Relaxed point defects in SrAu2S2 (I41/amd)

Each is one defect in a periodic cell, named by the atoms that it adds and removes. Nearby atoms may have rearranged, and its site needn't be the most stable one. Unless it was free, the lattice is the bulk crystal's, which may come from another functional.

S in place of one Au atom (Au19S21Sr10, charge +1), loosely relaxed in r2SCAN+rVV10:
50
Lattice="9.2084 3.0695 -6.2948 -3.0695 9.2084 -6.2948 9.2084 3.0695 6.2948" pbc="T T T"
Sr 6.174 10.764 -11.022
Au 7.672 7.676 -9.436
Au 10.593 13.753 -9.305
Sr 3.097 10.791 -7.782
Sr 9.401 10.765 -7.805
S 9.229 7.664 -7.731
S 6.318 11.046 -7.727
Au 6.198 9.082 -6.482
Au 6.144 6.111 -6.43
Au 12.347 12.301 -6.267
Au -0.013 9.181 -6.22
S 5.625 11.781 -5.808
S 3.034 4.543 -4.923
S 9.211 4.618 -4.868
Sr 9.212 7.679 -4.763
S 2.864 10.682 -4.762
S 9.196 10.752 -4.85
Sr 3.048 7.619 -4.725
S 6.107 7.618 -4.673
S 12.261 7.699 -4.571
S -0.026 7.632 -4.491
S 12.364 13.85 -4.533
Au 1.51 4.506 -3.198
Au 4.573 4.607 -3.203
Au 7.659 4.622 -3.135
Au 10.668 4.623 -3.059
Au 4.459 10.77 -3.08
Au 7.674 10.787 -3.113
Au 10.763 10.774 -3.147
Au 13.85 10.817 -3.125
S 15.389 7.595 -1.815
S 9.234 7.855 -1.824
S 3.089 1.495 -1.671
S 3.178 7.703 -1.722
Sr 6.199 7.71 -1.623
Sr 12.304 7.676 -1.595
S 6.076 4.63 -1.453
S 6.097 10.776 -1.432
S 12.295 10.795 -1.414
S 12.152 4.603 -1.278
Au 9.126 5.982 -0.487
Au 3.061 3.071 0.017
Au 15.391 6.125 -0.023
Au 3.105 6.17 0.006
Au 9.199 9.204 0.041
S 9.286 4.465 1.206
S 6.153 7.685 1.411
Sr 6.09 4.602 1.505
Sr 12.443 4.581 1.645
Sr 9.237 4.6 4.705

S in place of one Au atom (Au19S21Sr10, charge -1), loosely relaxed in r2SCAN+rVV10:
50
Lattice="9.2084 3.0695 -6.2948 -3.0695 9.2084 -6.2948 9.2084 3.0695 6.2948" pbc="T T T"
Sr 6.102 10.91 -10.966
S 6.118 9.869 -8.193
S 6.162 11.973 -8.104
Sr 9.028 10.833 -7.863
Sr 3.234 10.852 -7.858
S 9.255 7.726 -7.667
Au 0.015 9.235 -6.266
Au 12.245 9.243 -6.269
Au 12.234 12.284 -6.254
Au 6.128 6.05 -6.078
Au 6.088 8.996 -6.12
S 3.054 4.623 -4.894
S 9.202 4.787 -4.879
S 3.16 10.721 -4.91
S 9.12 10.778 -4.906
Sr 3.019 7.679 -4.695
Sr 9.21 7.755 -4.615
S -0.058 7.707 -4.537
S 12.307 7.709 -4.545
S 12.245 13.798 -4.509
S 6.088 7.592 -4.321
Au 7.604 4.763 -3.166
Au 10.813 4.797 -3.188
Au 13.731 10.642 -3.157
Au 10.646 10.747 -3.157
Au 1.545 4.636 -3.138
Au 4.559 4.635 -3.132
Au 4.64 10.757 -3.129
Au 7.635 10.769 -3.128
S 3.195 1.556 -1.702
S 2.961 7.706 -1.707
S 9.19 7.566 -1.569
Sr 12.28 7.723 -1.574
S 15.379 7.71 -1.63
S 12.372 4.716 -1.451
S 6.076 4.704 -1.39
Sr 6.083 7.726 -1.423
S 12.179 10.749 -1.429
S 6.137 10.795 -1.36
Au 3.125 3.086 0.037
Au 9.216 5.922 0.088
Au 15.356 6.13 0.062
Au 9.162 9.159 0.098
S 6.139 7.623 1.483
Sr 6.266 4.596 1.631
Sr 12.185 4.638 1.582
S 9.236 4.378 1.794
Au 4.689 1.576 3.113
Au 7.754 7.597 3.142
Sr 9.276 4.706 4.698

S in place of one Au atom (Au19S21Sr10, charge -3), relaxed in r2SCAN+rVV10:
50
Lattice="9.2084 3.0695 -6.2948 -3.0695 9.2084 -6.2948 9.2084 3.0695 6.2948" pbc="T T T"
Sr 6.169 10.642 -11.107
Au 10.697 13.729 -9.364
Au 7.587 7.838 -9.296
S 6.412 10.329 -8.376
Sr 9.249 10.697 -7.867
Sr 3.454 10.92 -7.795
S 9.219 7.726 -7.567
Au 6.218 9.267 -6.357
Au 0.124 9.139 -6.268
Au 12.316 12.27 -6.274
Au 6.132 6.161 -6.085
S 9.21 10.811 -4.877
Sr 3.026 7.647 -4.758
S 2.969 10.694 -4.818
S 9.258 4.557 -4.707
Sr 9.207 7.74 -4.674
S -0.029 7.602 -4.569
S 12.266 7.699 -4.583
S 6.08 7.872 -4.515
S 12.306 13.727 -4.478
Au 7.364 4.646 -3.369
Au 4.147 4.723 -3.394
Au 1.21 4.268 -3.319
Au 13.84 10.619 -3.199
Au 4.57 10.753 -3.158
Au 7.626 10.852 -3.2
Au 10.741 10.737 -3.143
Au 10.74 4.523 -2.947
S 5.696 4.68 -1.731
S 9.27 7.639 -1.736
Sr 12.394 7.635 -1.672
S 3.12 7.703 -1.745
S 3.39 1.494 -1.639
Sr 6.218 7.642 -1.554
S 15.46 7.692 -1.542
S 12.322 10.72 -1.458
S 6.123 10.766 -1.446
Sr 0.216 1.608 -1.314
S 12.334 4.561 -1.268
Au 8.861 5.486 -0.905
S 8.4 3.363 -0.131
Au 3.159 3.064 0.03
Au 3.063 6.16 -0.016
Au 9.175 9.042 0.077
Au 15.405 6.155 0.186
S 11.896 7.771 1.129
S 6.201 7.568 1.383
Sr 6.707 4.621 1.694
Sr 12.281 4.681 1.682
S 9.585 4.99 2.296

S in place of one Au atom (Au19S21Sr10, charge -2, atomic moments summing to 0.7 μB), relaxed in r2SCAN+rVV10:
50
Lattice="9.2084 3.0695 -6.2948 -3.0695 9.2084 -6.2948 9.2084 3.0695 6.2948" pbc="T T T"
Sr 6.033 10.599 -11.034
Au 7.672 7.688 -9.409
S 6.038 10.643 -8.22
Sr 3.119 10.716 -7.912
Sr 8.981 10.79 -7.835
S 9.215 7.812 -7.638
Au 6.094 9.274 -6.372
Au 6.168 6.163 -6.303
Au 0.013 9.142 -6.272
Au 12.258 9.199 -6.3
Au 12.231 12.269 -6.282
S 2.991 4.63 -4.981
S 3.157 10.681 -4.96
S 9.228 10.741 -4.842
S 9.165 4.537 -4.703
Sr 3.012 7.62 -4.701
Sr 9.228 7.69 -4.716
S -0.067 7.613 -4.55
S 12.312 7.642 -4.597
S 6.123 7.746 -4.609
S 12.117 13.806 -4.566
Au 1.464 4.637 -3.192
Au 4.44 4.601 -3.185
Au 1.647 10.727 -3.23
Au 4.665 10.705 -3.205
Au 7.517 4.55 -3.088
Au 10.854 4.571 -3.132
Au 7.68 10.744 -3.13
Au 10.783 10.706 -3.136
Au 13.864 10.675 -3.136
S 9.204 7.696 -1.756
S 3.13 1.455 -1.715
S 3.03 7.679 -1.725
S 15.39 7.66 -1.717
Sr 6.112 7.612 -1.587
Sr 12.322 7.664 -1.644
S 12.464 4.617 -1.458
S 5.914 4.567 -1.412
S 6.128 10.7 -1.415
S 12.313 10.7 -1.408
Au 9.227 5.555 -0.842
Au 3.063 3.015 -0.004
Au 15.314 6.148 0.027
Au 9.179 9.06 0.093
S 9.304 3.54 0.29
S 6.158 7.579 1.389
Sr 6.664 4.528 1.523
Sr 11.917 4.586 1.527
S 9.283 5.374 2.35
Sr 9.267 4.576 4.979

Sr in place of one S atom (Au20S19Sr11, charge +2), relaxed in r2SCAN+rVV10:
50
Lattice="9.2084 3.0695 -6.2948 -3.0695 9.2084 -6.2948 9.2084 3.0695 6.2948" pbc="T T T"
Sr 6.172 10.88 -11.131
S 6.101 11.122 -8.069
Sr 3.018 10.746 -7.911
Sr 9.179 10.923 -7.932
S 9.265 7.879 -7.842
Au 6.089 9.028 -7.053
Au 6.142 6.331 -6.411
Au 0 9.068 -6.398
Au 12.252 12.151 -6.267
S 3.187 4.648 -4.986
S 9.083 10.897 -5.014
S 3.288 10.817 -4.933
S 9.173 4.759 -4.84
Sr 3.048 7.763 -4.808
Sr 9.217 7.834 -4.699
S 6.124 7.92 -4.72
S 0.031 7.637 -4.584
S 12.254 7.631 -4.632
S 12.302 13.808 -4.639
Sr 6.218 10.91 -4.527
Au 1.552 4.598 -3.336
Au 4.623 4.591 -3.194
Au 10.786 4.731 -3.175
Au 1.73 10.798 -3.24
Au 10.509 10.811 -3.206
Au 13.737 10.837 -3.156
Au 7.661 4.677 -3.091
Au 4.166 10.573 -2.052
Au 8.101 9.696 -1.876
S 3.029 1.467 -1.789
S 3.025 7.614 -1.8
Sr 12.239 7.765 -1.659
S 15.379 7.755 -1.732
Sr 6.018 7.442 -1.641
S 9.179 7.576 -1.643
S 6.362 11.222 -1.589
Sr 0.022 1.874 -1.518
S 12.415 4.738 -1.55
S 12.106 10.782 -1.518
S 6.078 4.527 -1.403
Au 9.197 3.876 -0.349
Au 3.042 2.994 -0.047
Au 3.039 6.117 -0.031
Au 15.386 6.218 -0.002
Au 9.343 8.705 0.457
Au 9.197 5.807 1.387
S 6.055 7.722 1.389
Sr 12.37 4.677 1.469
Sr 6.054 4.629 1.55
Au 7.68 7.691 3.041

Sr in place of one S atom (Au20S19Sr11, charge +4), loosely relaxed in r2SCAN+rVV10:
50
Lattice="9.2084 3.0695 -6.2948 -3.0695 9.2084 -6.2948 9.2084 3.0695 6.2948" pbc="T T T"
Sr 6.238 10.766 -10.88
Sr 3.033 10.771 -7.88
Sr 9.266 10.768 -7.908
S 6.168 11.259 -7.794
S 9.193 7.685 -7.73
Au 6.155 6.17 -6.469
Au 0.016 9.127 -6.418
Au 6.123 9.353 -6.449
Au 12.145 9.194 -6.259
Au 12.361 12.196 -6.348
S 3.024 4.607 -4.936
S 3.32 10.87 -4.875
S 9.137 4.638 -4.768
Sr 3.055 7.734 -4.78
S 6.078 7.74 -4.771
S 9.062 10.849 -4.828
S 0.043 7.574 -4.706
Sr 9.083 7.717 -4.68
S 12.041 7.626 -4.566
Sr 6.182 11.614 -4.592
S 12.455 13.782 -4.638
Au 1.517 4.42 -3.184
Au 4.483 4.631 -3.165
Au 7.477 4.622 -3.177
Au 10.866 4.598 -3.247
Au 10.764 10.746 -3.238
Au 13.869 10.798 -3.142
Au 4.175 10.535 -2.46
Au 8.21 10.494 -2.397
S 3.028 1.528 -1.804
S 3.076 7.564 -1.778
S 15.432 7.633 -1.838
Sr 6.108 7.639 -1.627
Sr 12.317 7.66 -1.59
S 12.423 4.59 -1.527
S 12.281 10.746 -1.488
S 5.966 4.6 -1.415
Sr 0.014 1.632 -1.318
S 9.214 6.926 -1.277
S 6.189 10.781 -1.305
Au 9.232 4.407 -0.882
Au 15.477 6.102 -0.1
Au 2.957 3.003 -0.002
Au 9.177 8.938 -0.018
Au 9.208 6.355 1.106
S 6.143 7.67 1.384
Sr 5.752 4.689 1.503
Sr 12.638 4.712 1.465
Au 4.671 1.576 2.967
Au 7.654 7.489 3.129

Sr in place of one S atom (Au20S19Sr11, charge +3, atomic moments summing to 0.8 μB), relaxed in r2SCAN+rVV10:
50
Lattice="9.2084 3.0695 -6.2948 -3.0695 9.2084 -6.2948 9.2084 3.0695 6.2948" pbc="T T T"
Sr 6.216 10.786 -10.909
Sr 3.064 10.795 -7.889
Sr 9.28 10.773 -7.932
S 6.179 11.335 -7.852
S 9.221 7.735 -7.723
Au 6.137 9.376 -6.581
Au 6.124 6.254 -6.444
Au 12.338 12.219 -6.39
Au 0.036 9.079 -6.319
Au 12.205 9.22 -6.297
S 3.03 4.615 -4.959
S 3.308 10.846 -4.882
S 9.08 10.846 -4.919
S 9.128 4.646 -4.834
Sr 3.068 7.716 -4.813
S 6.102 7.865 -4.78
S 0.038 7.434 -4.694
Sr 9.133 7.72 -4.648
S 12.134 7.698 -4.569
Sr 6.235 11.511 -4.553
S 12.394 13.77 -4.645
Au 10.847 4.609 -3.28
Au 10.688 10.743 -3.263
Au 1.501 4.468 -3.222
Au 4.518 4.633 -3.213
Au 7.483 4.631 -3.204
Au 13.835 10.823 -3.166
Au 4.105 10.576 -2.468
Au 8.26 10.476 -2.207
S 3.099 7.586 -1.82
S 15.353 7.684 -1.776
S 3.074 1.497 -1.697
Sr 6.144 7.681 -1.62
Sr 12.245 7.682 -1.601
S 12.4 4.609 -1.548
S 9.194 7.016 -1.484
S 12.225 10.766 -1.528
S 5.971 4.623 -1.43
S 6.148 10.84 -1.334
Au 9.226 4.602 -0.949
Au 15.411 6.12 -0.079
Au 3.017 2.993 0.081
Au 9.187 8.668 0.137
S 6.148 7.711 1.389
Sr 5.896 4.711 1.535
Sr 12.536 4.708 1.512
Au 9.231 5.57 1.596
Au 4.604 1.584 2.901
Au 7.699 7.589 3.104
Sr 9.21 4.755 4.859

Sr in place of one Au atom (Au19S20Sr11, charge +1), relaxed in r2SCAN+rVV10:
50
Lattice="9.2084 3.0695 -6.2948 -3.0695 9.2084 -6.2948 9.2084 3.0695 6.2948" pbc="T T T"
Sr 6.128 10.774 -10.91
Sr 9.225 10.758 -7.96
S 6.133 11.101 -7.983
Sr 3.05 10.781 -7.945
S 9.299 7.704 -7.761
Au 6.171 8.806 -7.57
Au 0.007 9.231 -6.389
Au 12.271 12.316 -6.392
Au 6.148 6.423 -6.276
Au 12.278 9.256 -6.274
Sr 6.121 10.881 -5.139
S 9.171 4.644 -4.909
S 3.16 4.67 -4.925
S 9.086 10.792 -4.87
Sr 3.08 7.687 -4.767
S 3.129 10.782 -4.823
S 0.011 7.685 -4.667
Sr 9.2 7.673 -4.726
S 12.271 7.718 -4.552
S 6.137 7.962 -4.565
S 12.233 13.838 -4.647
Au 13.744 10.738 -3.297
Au 4.661 4.635 -3.166
Au 10.718 4.634 -3.191
Au 1.595 4.657 -3.227
Au 10.728 10.779 -3.23
Au 7.668 4.636 -3.15
Au 13.789 4.636 -3.142
Au 4.274 10.753 -2.649
Au 7.997 10.76 -2.643
S 3.088 1.629 -1.759
S 3.076 7.647 -1.775
S 9.216 7.53 -1.705
Sr 6.146 7.633 -1.612
Sr 12.249 7.661 -1.587
S 15.343 7.87 -1.649
S 12.258 10.756 -1.506
S 6.153 4.592 -1.392
S 12.228 4.604 -1.445
S 6.132 10.744 -1.277
Au 9.208 9.165 -0.072
Au 3.079 3.108 0.02
Au 9.204 5.933 -0.019
Au 15.345 6.245 -0.017
S 6.184 7.685 1.374
Sr 6.142 4.669 1.603
Sr 12.226 4.708 1.551
S 9.182 4.496 1.775
Au 7.818 7.658 3.019
Sr 9.226 4.646 4.705

Au in place of one S atom (Au21S19Sr10, charge +1), relaxed in r2SCAN+rVV10:
50
Lattice="9.2084 3.0695 -6.2948 -3.0695 9.2084 -6.2948 9.2084 3.0695 6.2948" pbc="T T T"
Sr 6.17 10.756 -11.005
S 6.156 10.739 -8.044
Sr 3.096 10.767 -7.891
Sr 9.215 10.758 -7.873
S 9.198 7.666 -7.78
Au 6.144 6.233 -6.264
Au 0.016 9.201 -6.317
Au 12.228 9.23 -6.336
Au 12.307 12.288 -6.345
Au 6.159 9.417 -6.177
S 3.069 4.59 -4.947
S 3.131 10.79 -4.908
S 9.222 10.772 -4.877
S 9.201 4.638 -4.813
Sr 3.068 7.683 -4.749
Sr 9.175 7.682 -4.671
S 0.004 7.722 -4.553
S 12.205 7.711 -4.591
S 12.333 13.804 -4.594
S 6.137 7.781 -4.544
Au 1.449 4.481 -3.309
Au 4.555 4.619 -3.192
Au 10.818 4.643 -3.153
Au 7.588 4.643 -3.147
Au 10.732 10.72 -3.127
Au 4.634 10.847 -3.147
Au 7.697 10.835 -3.142
Au 13.811 10.762 -3.135
S 3.07 7.682 -1.781
S 3.091 1.541 -1.737
S 15.355 7.747 -1.687
Sr 6.134 7.672 -1.563
Sr 12.26 7.695 -1.602
S 6.031 4.627 -1.417
S 12.378 4.631 -1.433
S 9.196 7.393 -1.39
S 6.164 10.757 -1.403
S 12.275 10.758 -1.414
Au 9.205 3.71 -0.894
Au 3.043 3.081 -0.009
Au 15.386 6.174 0.005
Au 9.198 9.012 0.259
Au 9.219 5.936 0.572
S 6.081 7.654 1.391
Sr 6.028 4.622 1.586
Sr 12.398 4.633 1.555
Au 9.231 3.611 1.841
Au 7.709 7.556 3.016
Au 4.667 1.564 3.108
Sr 9.22 4.655 4.81

Au in place of one S atom (Au21S19Sr10, charge -1), relaxed in r2SCAN+rVV10:
50
Lattice="9.2084 3.0695 -6.2948 -3.0695 9.2084 -6.2948 9.2084 3.0695 6.2948" pbc="T T T"
Sr 6.153 10.722 -10.998
S 6.148 10.264 -8.132
Sr 3.125 10.751 -7.892
Sr 9.176 10.701 -7.811
S 9.207 7.605 -7.63
Au 12.243 9.194 -6.28
Au 12.292 12.253 -6.29
Au 6.143 9.076 -6.186
Au 0.048 9.231 -6.218
Au 6.092 6.097 -6.123
S 3.203 10.763 -4.975
S 2.953 4.607 -4.907
S 9.185 10.781 -4.881
S 9.227 4.612 -4.718
Sr 3.069 7.7 -4.708
Sr 9.174 7.705 -4.612
S 12.273 13.779 -4.554
S 12.245 7.667 -4.542
S 6.124 7.641 -4.387
S 0.003 7.747 -4.445
Au 4.469 4.602 -3.161
Au 1.761 10.741 -3.172
Au 4.735 10.967 -3.231
Au 7.591 10.953 -3.213
Au 1.451 4.508 -3.149
Au 10.684 10.726 -3.127
Au 13.792 10.686 -3.133
Au 7.644 4.581 -3.007
Au 10.836 4.601 -3.029
S 3.133 1.507 -1.696
S 3.061 7.648 -1.725
Sr 12.218 7.647 -1.566
S 15.292 7.722 -1.636
S 9.179 7.828 -1.626
Sr 6.137 7.698 -1.467
S 5.955 4.615 -1.406
S 12.536 4.579 -1.44
S 12.237 10.71 -1.417
S 6.146 10.744 -1.341
Au 9.27 3.182 -0.85
Au 9.261 5.722 -0.528
Au 3.078 3.051 0.032
Au 15.338 6.139 0.047
Au 9.179 9.242 0.165
S 6.163 7.603 1.467
Sr 6.129 4.585 1.619
Sr 12.242 4.64 1.564
Au 9.194 4.089 1.803
Au 7.713 7.506 3.174
Sr 9.207 4.573 4.859

Au in place of one S atom (Au21S19Sr10, charge -3), loosely relaxed in r2SCAN+rVV10:
50
Lattice="9.2084 3.0695 -6.2948 -3.0695 9.2084 -6.2948 9.2084 3.0695 6.2948" pbc="T T T"
Sr 6.166 10.8 -10.92
S 6.13 10.287 -8.031
Sr 3.137 10.713 -7.787
Sr 9.174 10.546 -7.663
S 3.056 7.637 -7.457
S 9.126 7.589 -7.501
Au 12.248 9.136 -6.186
Au 12.317 12.296 -6.189
Au 6.084 6.11 -6.146
Au 6.194 9.09 -6.07
Au 0.063 9.19 -6.123
S 2.825 4.522 -4.849
S 9.51 10.561 -4.816
S 3.329 10.734 -4.841
S 9.21 4.588 -4.737
Sr 9.188 7.58 -4.634
Au 7.291 11.482 -4.589
Sr 3.072 7.62 -4.515
S 12.243 7.574 -4.469
S 12.324 13.865 -4.471
S 6.124 7.565 -4.325
S 0.015 7.725 -4.315
Au 1.171 4.362 -3.165
Au 4.309 4.556 -3.093
Au 1.831 10.714 -3.094
Au 4.952 10.872 -3.134
Au 7.619 4.552 -3.001
Au 10.798 4.61 -2.998
Au 10.703 10.675 -2.871
Au 13.832 10.757 -2.862
S 15.289 7.72 -1.658
S 9.225 8.106 -1.748
S 3.143 1.425 -1.645
S 3.077 7.642 -1.585
Sr 12.213 7.629 -1.493
S 12.528 4.536 -1.43
S 5.889 4.601 -1.428
Sr 6.181 7.802 -1.365
S 6.23 10.766 -1.201
Au 9.246 3.284 -0.81
Au 9.163 5.901 -0.827
Au 3.094 2.98 0.08
Au 15.33 6.174 0.072
Au 9.162 9.281 0.228
S 5.801 7.831 1.48
Sr 12.428 4.549 1.608
Sr 6.021 4.564 1.603
Au 9.22 4.627 1.719
Au 8.005 6.925 1.693
Sr 9.216 4.573 4.785

Au in place of one S atom (Au21S19Sr10, charge -2, atomic moments summing to 0.6 μB), relaxed in r2SCAN+rVV10:
50
Lattice="9.2084 3.0695 -6.2948 -3.0695 9.2084 -6.2948 9.2084 3.0695 6.2948" pbc="T T T"
Sr 6.136 10.785 -10.958
S 6.108 10.254 -8.076
Sr 3.108 10.741 -7.798
Sr 9.163 10.578 -7.706
S 3.089 7.643 -7.51
S 9.09 7.612 -7.494
Au 0.049 9.2 -6.169
Au 12.248 9.155 -6.213
Au 12.314 12.28 -6.209
Au 6.074 6.086 -6.13
Au 6.161 9.035 -6.129
S 3.318 10.789 -4.85
S 2.822 4.566 -4.81
S 9.529 10.628 -4.836
S 9.227 4.601 -4.699
Sr 9.165 7.622 -4.611
Sr 3.055 7.678 -4.561
Au 7.284 11.285 -4.629
S 12.2 7.606 -4.483
S 12.285 13.823 -4.476
S 6.11 7.57 -4.335
S -0.003 7.761 -4.348
Au 4.954 10.981 -3.159
Au 1.246 4.466 -3.066
Au 4.345 4.583 -3.082
Au 1.833 10.736 -3.096
Au 7.625 4.564 -2.989
Au 10.834 4.608 -2.991
Au 10.706 10.699 -2.881
Au 13.897 10.725 -2.893
S 3.12 1.455 -1.668
S 9.208 8.012 -1.678
S 3.078 7.65 -1.624
S 15.279 7.702 -1.639
Sr 12.217 7.638 -1.487
S 12.549 4.546 -1.413
S 5.916 4.623 -1.406
Sr 6.152 7.82 -1.391
S 6.253 10.8 -1.241
Au 9.254 3.227 -0.825
Au 9.217 5.82 -0.746
Au 3.062 3.014 0.056
Au 15.317 6.143 0.077
Au 9.157 9.259 0.249
S 5.961 7.743 1.498
Sr 5.958 4.606 1.621
Sr 12.348 4.589 1.607
Au 9.154 4.438 1.761
Au 8.146 6.87 1.812
Sr 9.186 4.609 4.849

Au in place of one Sr atom (Au21S20Sr9, charge +1), relaxed in r2SCAN+rVV10:
50
Lattice="9.2084 3.0695 -6.2948 -3.0695 9.2084 -6.2948 9.2084 3.0695 6.2948" pbc="T T T"
Sr 6.049 10.41 -10.998
S 9.211 7.67 -8.135
S 6.092 10.797 -8.069
Sr 3.073 10.737 -7.872
Sr 9.212 10.655 -7.728
Au 6.334 6.151 -6.466
Au 6.308 9.188 -6.429
Au 6.238 12.214 -6.255
Au 12.266 12.301 -6.35
Au -0.099 9.281 -6.24
S 3.326 4.835 -5.061
S 3.073 10.74 -4.859
S 6.784 7.654 -4.78
S 11.621 7.701 -4.782
S 9.23 5.259 -4.672
Au 9.202 7.677 -4.719
Sr 2.743 7.76 -4.748
S 9.182 10.095 -4.678
S 12.275 13.818 -4.59
S -0.237 7.926 -4.386
Au 1.584 4.709 -3.525
Au 4.678 4.698 -3.203
Au 13.741 10.643 -3.202
Au 13.833 4.617 -3.101
Au 4.589 10.722 -3.1
Au 7.697 4.776 -3.021
Au 10.732 4.804 -2.985
Au 7.681 10.547 -2.991
Au 10.717 10.573 -3.029
S 3.127 1.476 -1.768
S 15.292 7.629 -1.813
S 3.151 7.719 -1.811
Sr 6.235 7.665 -1.721
Sr 12.202 7.67 -1.727
S 6.085 4.546 -1.382
S 12.326 10.79 -1.387
S 12.321 4.53 -1.346
S 9.223 7.679 -1.315
S 6.099 10.808 -1.344
Au 2.876 6.133 -0.17
Au 2.905 3.089 -0.127
Au 15.372 6.122 -0.056
Au 9.322 6.102 0.37
Au 9.108 9.256 0.371
S 5.889 7.437 1.238
Sr 6.473 4.51 1.545
Sr 12.369 4.928 1.595
S 9.441 4.356 1.9
Au 7.629 7.563 2.773
Sr 9.216 4.688 4.864

Au in place of one Sr atom (Au21S20Sr9, charge -1), relaxed in r2SCAN+rVV10:
50
Lattice="9.2084 3.0695 -6.2948 -3.0695 9.2084 -6.2948 9.2084 3.0695 6.2948" pbc="T T T"
Sr 6.097 10.734 -10.998
Au 7.753 7.664 -9.357
S 6.08 10.804 -8.027
Sr 3.04 10.75 -7.874
Sr 9.083 10.648 -7.8
S 9.322 7.649 -7.658
Au 6.181 6.101 -6.427
Au 6.075 9.191 -6.389
Au -0.017 9.192 -6.286
Au 12.246 9.211 -6.281
Au 12.171 12.255 -6.284
S 9.25 4.492 -4.893
S 3.097 4.639 -4.933
S 3.123 10.7 -4.883
S 9.186 10.901 -4.886
S 5.981 7.623 -4.708
Sr 2.914 7.66 -4.74
S -0.087 7.612 -4.59
S 12.458 7.693 -4.573
S 12.26 13.812 -4.574
Au 7.951 7.664 -3.474
Au 10.794 4.546 -3.184
Au 1.57 4.6 -3.172
Au 4.622 4.635 -3.187
Au 7.71 4.628 -3.18
Au 1.559 10.721 -3.176
Au 7.671 10.716 -3.151
Au 10.734 10.809 -3.181
Au 4.647 10.68 -3.145
Au 13.836 10.739 -3.08
S 15.51 7.584 -1.804
S 9.544 7.672 -1.793
S 3.106 1.536 -1.711
S 2.863 7.661 -1.74
Sr 12.49 7.656 -1.653
S 6.156 4.631 -1.455
S 12.312 4.584 -1.433
Sr 5.762 7.659 -1.373
S 6.152 10.684 -1.388
S 12.235 10.734 -1.417
Au 9.253 6.161 -0.06
Au 9.204 9.184 -0.067
Au 3.164 3.069 0.026
Au 9.204 3.11 0.015
Au 15.417 6.112 -0.024
Sr 6.217 4.569 1.519
S 6.194 7.66 1.515
Sr 12.269 4.66 1.573
S 9.225 4.673 1.722
Sr 9.309 4.646 4.781
